Relaxed structures from a DFT study of Al(N(CH3)2)(Me-amd) adsorbed on Al/Sc-terminated Al3Sc(111)

They can include metastable forms and reference structures, such as a clean host or a free molecule. Learned potentials proposed many of the starting structures, and made any amorphous part.

A slab (Al85C6H15N3Sc28), relaxed in rev-vdW-DF2 with the first 56 atoms held:
137
Lattice="15.3199 0 0 -7.66 13.2674 0 0 0 25" pbc="T T F"
Sc 0 0 6
Al 7.66 0 6
Al 2.736 0.948 6
Al 10.396 0.948 6
Sc 5.471 1.895 6
Al 13.131 1.895 6
Al 0.547 2.843 6
Al 8.207 2.843 6
Al 3.283 3.791 6
Sc 10.943 3.791 6
Al -1.641 4.738 6
Al 6.019 4.738 6
Sc 1.094 5.686 6
Al 8.754 5.686 6
Al -3.83 6.634 6
Al 3.83 6.634 6
Al -1.094 7.581 6
Sc 6.566 7.581 6
Al 1.641 8.529 6
Al 9.301 8.529 6
Sc -3.283 9.477 6
Al 4.377 9.477 6
Al -0.547 10.424 6
Al 7.113 10.424 6
Al -5.471 11.372 6
Sc 2.189 11.372 6
Al -2.736 12.32 6
Al 4.924 12.32 6
Al 6.019 0.316 8.364
Al 13.678 0.316 8.364
Al 1.094 1.264 8.364
Sc 8.754 1.264 8.364
Al 3.83 2.211 8.364
Al 11.49 2.211 8.364
Sc -1.094 3.159 8.364
Al 6.566 3.159 8.364
Al 1.641 4.107 8.364
Al 9.301 4.107 8.364
Sc 4.377 5.054 8.364
Al 12.037 5.054 8.364
Al -0.547 6.002 8.364
Al 7.113 6.002 8.364
Al 2.189 6.95 8.364
Sc 9.848 6.95 8.364
Al -2.736 7.897 8.364
Al 4.924 7.897 8.364
Sc 0 8.845 8.364
Al 7.66 8.845 8.364
Al -4.924 9.793 8.364
Al 2.736 9.793 8.364
Al -2.189 10.74 8.364
Sc 5.471 10.74 8.364
Al 0.547 11.688 8.364
Al 8.207 11.688 8.364
Sc -4.377 12.636 8.364
Al 3.283 12.636 8.364
Sc 12.04 0.638 10.72
Sc 2.191 2.527 10.72
Sc 7.666 4.421 10.717
Sc -2.185 6.32 10.724
Sc 3.28 8.217 10.714
Sc 8.763 10.114 10.717
Sc -1.09 12.007 10.727
Al 4.362 0.609 10.778
Al -0.553 1.61 10.774
Al 7.149 1.574 10.778
Al 9.832 2.505 10.78
Al 4.916 3.504 10.772
Al 12.62 3.472 10.78
Al -0.019 4.402 10.779
Al 2.765 5.361 10.761
Al 10.39 5.404 10.78
Al 5.468 6.316 10.819
Al 0.538 7.291 10.773
Al 8.214 7.268 10.817
Al -4.397 8.188 10.785
Al -1.604 9.157 10.782
Al 6.018 9.17 10.822
Al 1.075 10.091 10.776
Al -3.833 11.087 10.778
Al 3.86 11.064 10.757
Al 6.545 11.983 10.776
Al -5.981 12.951 10.778
Al 1.633 12.983 10.773
Sc 0.006 0.011 13.063
Sc 5.475 1.89 13.065
Sc 10.956 3.789 13.068
Sc 1.098 5.688 13.062
Sc -3.269 9.482 13.068
Sc 2.19 11.38 13.057
Al 3.294 3.799 13.24
Al 5.988 4.698 13.175
Al 8.817 5.692 13.214
Al 3.815 6.598 13.183
Al 1.64 8.538 13.222
Al 9.355 8.51 13.21
Al 4.376 9.535 13.181
Al 7.107 10.478 13.191
Al 4.931 12.32 13.233
Al 7.679 0.018 13.27
Al 2.745 0.932 13.258
Al 10.385 0.954 13.262
Al 13.15 1.918 13.258
Al 8.22 2.828 13.265
Al 0.535 2.852 13.259
Al -1.627 4.725 13.263
Al -3.824 6.638 13.269
Al -1.07 7.603 13.268
Sc 6.569 7.581 13.335
Al -0.533 10.411 13.271
Al -5.451 11.392 13.264
Al -2.747 12.326 13.263
Al 4.643 8.045 15.457
N 6.467 7.569 15.691
H 6.025 5.499 15.937
H 7.088 9.59 15.962
H 7.724 5.935 16.246
H 2.865 5.275 16.274
H 1.43 6.328 16.341
H 8.355 8.377 16.272
C 6.678 6.275 16.365
C 7.276 8.59 16.384
H 2.986 11.258 16.532
H 4.758 11.283 16.466
N 3.318 7.272 16.634
N 3.971 9.373 16.699
C 2.428 6.143 16.786
C 3.901 10.796 16.948
C 3.047 8.497 17.114
H 1 9.048 17.199
H 6.462 6.351 17.449
H 7.038 8.619 17.466
H 2.282 5.872 17.846
C 1.828 8.845 17.901
H 3.942 11.027 18.027
H 1.519 8.014 18.548
H 1.983 9.744 18.509

A slab (Al85C6H15N3Sc28), relaxed in rev-vdW-DF2 with the first 56 atoms held:
137
Lattice="15.3199 0 0 -7.66 13.2674 0 0 0 25" pbc="T T F"
Sc 0 0 6
Al 7.66 0 6
Al 2.736 0.948 6
Al 10.396 0.948 6
Sc 5.471 1.895 6
Al 13.131 1.895 6
Al 0.547 2.843 6
Al 8.207 2.843 6
Al 3.283 3.791 6
Sc 10.943 3.791 6
Al -1.641 4.738 6
Al 6.019 4.738 6
Sc 1.094 5.686 6
Al 8.754 5.686 6
Al -3.83 6.634 6
Al 3.83 6.634 6
Al -1.094 7.581 6
Sc 6.566 7.581 6
Al 1.641 8.529 6
Al 9.301 8.529 6
Sc -3.283 9.477 6
Al 4.377 9.477 6
Al -0.547 10.424 6
Al 7.113 10.424 6
Al -5.471 11.372 6
Sc 2.189 11.372 6
Al -2.736 12.32 6
Al 4.924 12.32 6
Al 6.019 0.316 8.364
Al 13.678 0.316 8.364
Al 1.094 1.264 8.364
Sc 8.754 1.264 8.364
Al 3.83 2.211 8.364
Al 11.49 2.211 8.364
Sc -1.094 3.159 8.364
Al 6.566 3.159 8.364
Al 1.641 4.107 8.364
Al 9.301 4.107 8.364
Sc 4.377 5.054 8.364
Al 12.037 5.054 8.364
Al -0.547 6.002 8.364
Al 7.113 6.002 8.364
Al 2.189 6.95 8.364
Sc 9.848 6.95 8.364
Al -2.736 7.897 8.364
Al 4.924 7.897 8.364
Sc 0 8.845 8.364
Al 7.66 8.845 8.364
Al -4.924 9.793 8.364
Al 2.736 9.793 8.364
Al -2.189 10.74 8.364
Sc 5.471 10.74 8.364
Al 0.547 11.688 8.364
Al 8.207 11.688 8.364
Sc -4.377 12.636 8.364
Al 3.283 12.636 8.364
Sc 12.038 0.635 10.723
Sc 2.189 2.523 10.716
Sc 7.666 4.421 10.719
Sc -2.193 6.318 10.717
Sc 3.289 8.219 10.713
Sc 8.756 10.11 10.726
Sc -1.093 12.006 10.72
Al 4.361 0.608 10.777
Al -0.558 1.612 10.78
Al 7.148 1.573 10.777
Al 9.831 2.505 10.778
Al 4.917 3.507 10.775
Al 12.625 3.467 10.785
Al 0 4.423 10.818
Al 2.747 5.37 10.822
Al 10.386 5.397 10.777
Al 5.469 6.297 10.753
Al 0.549 7.273 10.814
Al 8.246 7.262 10.777
Al -4.399 8.193 10.778
Al -1.605 9.158 10.774
Al 6.014 9.191 10.773
Al 1.073 10.094 10.765
Al -3.84 11.085 10.774
Al 3.863 11.057 10.776
Al 6.545 11.983 10.782
Al -5.984 12.943 10.781
Al 1.635 12.98 10.775
Sc 5.479 1.892 13.064
Sc 10.937 3.788 13.067
Sc 6.574 7.584 13.056
Sc -3.288 9.485 13.063
Sc 2.191 11.374 13.063
Sc 7.659 13.262 13.067
Al 0.506 2.814 13.209
Al 3.333 3.779 13.197
Al -1.669 4.693 13.218
Al 6.019 4.739 13.228
Al 3.882 6.614 13.165
Al -1.116 7.64 13.176
Al 1.623 8.565 13.186
Al 4.388 9.484 13.222
Al -0.545 10.418 13.245
Al 7.674 0.017 13.261
Al 2.74 0.93 13.264
Al 10.378 0.949 13.263
Al 13.133 1.9 13.27
Al 8.214 2.824 13.255
Sc 1.091 5.693 13.33
Al 8.766 5.704 13.262
Al 11.47 6.638 13.263
Al 9.306 8.513 13.268
Al 7.095 10.427 13.268
Al -5.458 11.391 13.263
Al -2.752 12.327 13.258
Al 4.928 12.297 13.266
Al 2.525 7.058 15.455
N 1.121 5.801 15.687
H -0.346 7.327 15.93
H 2.449 4.157 15.965
H -0.939 5.675 16.237
H 1.227 10.089 16.237
H 0.736 3.786 16.274
H 2.897 10.697 16.348
C 1.516 4.563 16.384
C -0.072 6.351 16.358
H 5.128 5.149 16.495
H 6.105 6.627 16.575
N 2.627 8.6 16.613
N 3.991 6.875 16.712
C 2.18 9.966 16.77
C 5.203 6.132 16.979
C 3.784 8.134 17.113
H 5.391 9.516 17.21
H 0.11 6.487 17.443
H 1.671 4.746 17.466
H 2.009 10.225 17.829
C 4.748 8.95 17.908
H 5.354 5.967 18.059
H 5.396 8.319 18.528
H 4.228 9.678 18.544

A slab (Al85C6H15N3Sc28), relaxed in rev-vdW-DF2 with the first 56 atoms held:
137
Lattice="15.3199 0 0 -7.66 13.2674 0 0 0 25" pbc="T T F"
Sc 0 0 6
Al 7.66 0 6
Al 2.736 0.948 6
Al 10.396 0.948 6
Sc 5.471 1.895 6
Al 13.131 1.895 6
Al 0.547 2.843 6
Al 8.207 2.843 6
Al 3.283 3.791 6
Sc 10.943 3.791 6
Al -1.641 4.738 6
Al 6.019 4.738 6
Sc 1.094 5.686 6
Al 8.754 5.686 6
Al -3.83 6.634 6
Al 3.83 6.634 6
Al -1.094 7.581 6
Sc 6.566 7.581 6
Al 1.641 8.529 6
Al 9.301 8.529 6
Sc -3.283 9.477 6
Al 4.377 9.477 6
Al -0.547 10.424 6
Al 7.113 10.424 6
Al -5.471 11.372 6
Sc 2.189 11.372 6
Al -2.736 12.32 6
Al 4.924 12.32 6
Al 6.019 0.316 8.364
Al 13.678 0.316 8.364
Al 1.094 1.264 8.364
Sc 8.754 1.264 8.364
Al 3.83 2.211 8.364
Al 11.49 2.211 8.364
Sc -1.094 3.159 8.364
Al 6.566 3.159 8.364
Al 1.641 4.107 8.364
Al 9.301 4.107 8.364
Sc 4.377 5.054 8.364
Al 12.037 5.054 8.364
Al -0.547 6.002 8.364
Al 7.113 6.002 8.364
Al 2.189 6.95 8.364
Sc 9.848 6.95 8.364
Al -2.736 7.897 8.364
Al 4.924 7.897 8.364
Sc 0 8.845 8.364
Al 7.66 8.845 8.364
Al -4.924 9.793 8.364
Al 2.736 9.793 8.364
Al -2.189 10.74 8.364
Sc 5.471 10.74 8.364
Al 0.547 11.688 8.364
Al 8.207 11.688 8.364
Sc -4.377 12.636 8.364
Al 3.283 12.636 8.364
Sc 12.037 0.634 10.725
Sc 2.184 2.534 10.709
Sc 7.667 4.431 10.714
Sc -2.188 6.322 10.724
Sc 3.287 8.213 10.723
Sc 8.752 10.108 10.72
Sc -1.09 12.001 10.711
Al 4.365 0.621 10.837
Al -0.558 1.605 10.77
Al 7.123 1.585 10.816
Al 9.823 2.503 10.785
Al 4.93 3.481 10.812
Al 12.618 3.472 10.781
Al -0.026 4.404 10.778
Al 2.771 5.368 10.773
Al 10.391 5.399 10.774
Al 5.45 6.291 10.785
Al 0.54 7.296 10.775
Al 8.242 7.264 10.779
Al -4.399 8.187 10.776
Al -1.611 9.155 10.769
Al 6.01 9.188 10.777
Al 1.081 10.084 10.777
Al -3.846 11.077 10.762
Al 3.863 11.052 10.779
Al 6.542 11.983 10.779
Al -5.988 12.942 10.77
Al 1.632 12.983 10.775
Sc -0.004 0.005 13.063
Sc 10.949 3.799 13.068
Sc 1.092 5.696 13.062
Sc 6.572 7.593 13.068
Sc -3.279 9.471 13.055
Sc 2.199 11.373 13.066
Al 7.712 0.004 13.195
Al 2.687 0.976 13.192
Al 8.241 2.84 13.219
Al 0.52 2.859 13.236
Al 3.273 3.853 13.175
Al 6.011 4.78 13.227
Al -0.529 10.394 13.228
Al -5.461 11.386 13.23
Al -2.689 12.269 13.174
Al 10.385 0.96 13.265
Sc 5.463 1.897 13.33
Al 13.143 1.917 13.265
Al -1.636 4.726 13.258
Al 8.771 5.714 13.257
Al 3.841 6.627 13.266
Al 11.477 6.644 13.263
Al -1.081 7.6 13.262
Al 1.631 8.536 13.261
Al 9.311 8.52 13.263
Al 4.396 9.501 13.259
Al 7.103 10.436 13.261
Al 4.935 12.308 13.265
Al 4.257 0.294 15.425
N 5.343 1.831 15.682
H 3.666 3.121 15.93
H 7.116 0.683 15.965
H 1.108 1.263 16.214
H 7.299 2.421 16.298
H 5.24 3.882 16.266
C 6.609 1.562 16.39
C 4.661 2.945 16.366
H -6.978 12.806 16.356
H -1.232 11.168 16.46
N 2.74 0.033 16.596
H -2.595 10.042 16.603
N -3.065 12.121 16.683
C 1.337 0.336 16.76
C -2.192 11.005 16.968
C -4.33 12.209 17.107
H -5.525 10.463 17.282
H 4.534 2.731 17.446
H 6.431 1.375 17.468
H 1.068 0.496 17.819
C -5.024 11.188 17.947
H -1.989 10.905 18.048
H -4.316 10.635 18.576
H -5.795 11.647 18.579

A slab (Al85C6H15N3Sc28), relaxed in rev-vdW-DF2 with the first 56 atoms held:
137
Lattice="15.3199 0 0 -7.66 13.2674 0 0 0 25" pbc="T T F"
Sc 0 0 6
Al 7.66 0 6
Al 2.736 0.948 6
Al 10.396 0.948 6
Sc 5.471 1.895 6
Al 13.131 1.895 6
Al 0.547 2.843 6
Al 8.207 2.843 6
Al 3.283 3.791 6
Sc 10.943 3.791 6
Al -1.641 4.738 6
Al 6.019 4.738 6
Sc 1.094 5.686 6
Al 8.754 5.686 6
Al -3.83 6.634 6
Al 3.83 6.634 6
Al -1.094 7.581 6
Sc 6.566 7.581 6
Al 1.641 8.529 6
Al 9.301 8.529 6
Sc -3.283 9.477 6
Al 4.377 9.477 6
Al -0.547 10.424 6
Al 7.113 10.424 6
Al -5.471 11.372 6
Sc 2.189 11.372 6
Al -2.736 12.32 6
Al 4.924 12.32 6
Al 6.019 0.316 8.364
Al 13.678 0.316 8.364
Al 1.094 1.264 8.364
Sc 8.754 1.264 8.364
Al 3.83 2.211 8.364
Al 11.49 2.211 8.364
Sc -1.094 3.159 8.364
Al 6.566 3.159 8.364
Al 1.641 4.107 8.364
Al 9.301 4.107 8.364
Sc 4.377 5.054 8.364
Al 12.037 5.054 8.364
Al -0.547 6.002 8.364
Al 7.113 6.002 8.364
Al 2.189 6.95 8.364
Sc 9.848 6.95 8.364
Al -2.736 7.897 8.364
Al 4.924 7.897 8.364
Sc 0 8.845 8.364
Al 7.66 8.845 8.364
Al -4.924 9.793 8.364
Al 2.736 9.793 8.364
Al -2.189 10.74 8.364
Sc 5.471 10.74 8.364
Al 0.547 11.688 8.364
Al 8.207 11.688 8.364
Sc -4.377 12.636 8.364
Al 3.283 12.636 8.364
Sc 12.036 0.634 10.725
Sc 2.184 2.533 10.708
Sc 7.667 4.431 10.715
Sc -2.188 6.322 10.723
Sc 3.287 8.213 10.723
Sc 8.752 10.107 10.719
Sc -1.09 12.001 10.71
Al 4.366 0.621 10.837
Al -0.558 1.605 10.769
Al 7.122 1.585 10.817
Al 9.822 2.502 10.785
Al 4.93 3.481 10.813
Al 12.618 3.472 10.781
Al -0.026 4.404 10.778
Al 2.771 5.368 10.774
Al 10.391 5.399 10.774
Al 5.45 6.291 10.786
Al 0.54 7.295 10.775
Al 8.242 7.264 10.78
Al -4.399 8.187 10.776
Al -1.611 9.155 10.769
Al 6.009 9.188 10.777
Al 1.081 10.083 10.777
Al -3.846 11.078 10.762
Al 3.863 11.052 10.779
Al 6.542 11.982 10.779
Al -5.989 12.941 10.769
Al 1.633 12.983 10.774
Sc 15.315 0.005 13.062
Sc 10.949 3.799 13.068
Sc 1.092 5.696 13.063
Sc 6.571 7.592 13.068
Sc -3.279 9.471 13.056
Sc 2.199 11.372 13.066
Al 7.713 0.003 13.194
Al 2.686 0.977 13.185
Al 8.241 2.84 13.221
Al 0.519 2.86 13.233
Al 3.273 3.852 13.178
Al 6.011 4.778 13.228
Al -0.529 10.395 13.227
Al -5.463 11.385 13.227
Al -2.69 12.269 13.174
Al 10.385 0.96 13.265
Sc 5.463 1.895 13.333
Al 13.142 1.917 13.265
Al -1.637 4.726 13.259
Al 8.771 5.713 13.258
Al 3.841 6.626 13.266
Al 11.477 6.645 13.263
Al -1.081 7.6 13.262
Al 1.631 8.535 13.26
Al 9.311 8.52 13.264
Al 4.396 9.501 13.259
Al 7.103 10.436 13.262
Al 4.934 12.308 13.265
Al 4.226 0.303 15.422
N 5.342 1.816 15.687
H 3.691 3.139 15.937
H 7.09 0.63 15.968
H 1.104 1.364 16.236
H 7.311 2.364 16.302
H 5.28 3.868 16.274
H -7.028 12.914 16.277
C 6.602 1.52 16.394
C 4.682 2.942 16.373
H -1.338 11.104 16.439
H -2.737 10.017 16.529
N 2.696 0.073 16.585
C 1.298 0.406 16.736
N -3.145 12.106 16.664
C -2.31 10.956 16.929
C -4.413 12.22 17.076
H -5.707 10.541 17.194
H 6.421 1.336 17.472
H 4.55 2.729 17.452
H 1.009 0.514 17.796
C -5.15 11.202 17.882
H -2.127 10.817 18.009
H -4.466 10.579 18.47
H -5.88 11.675 18.55
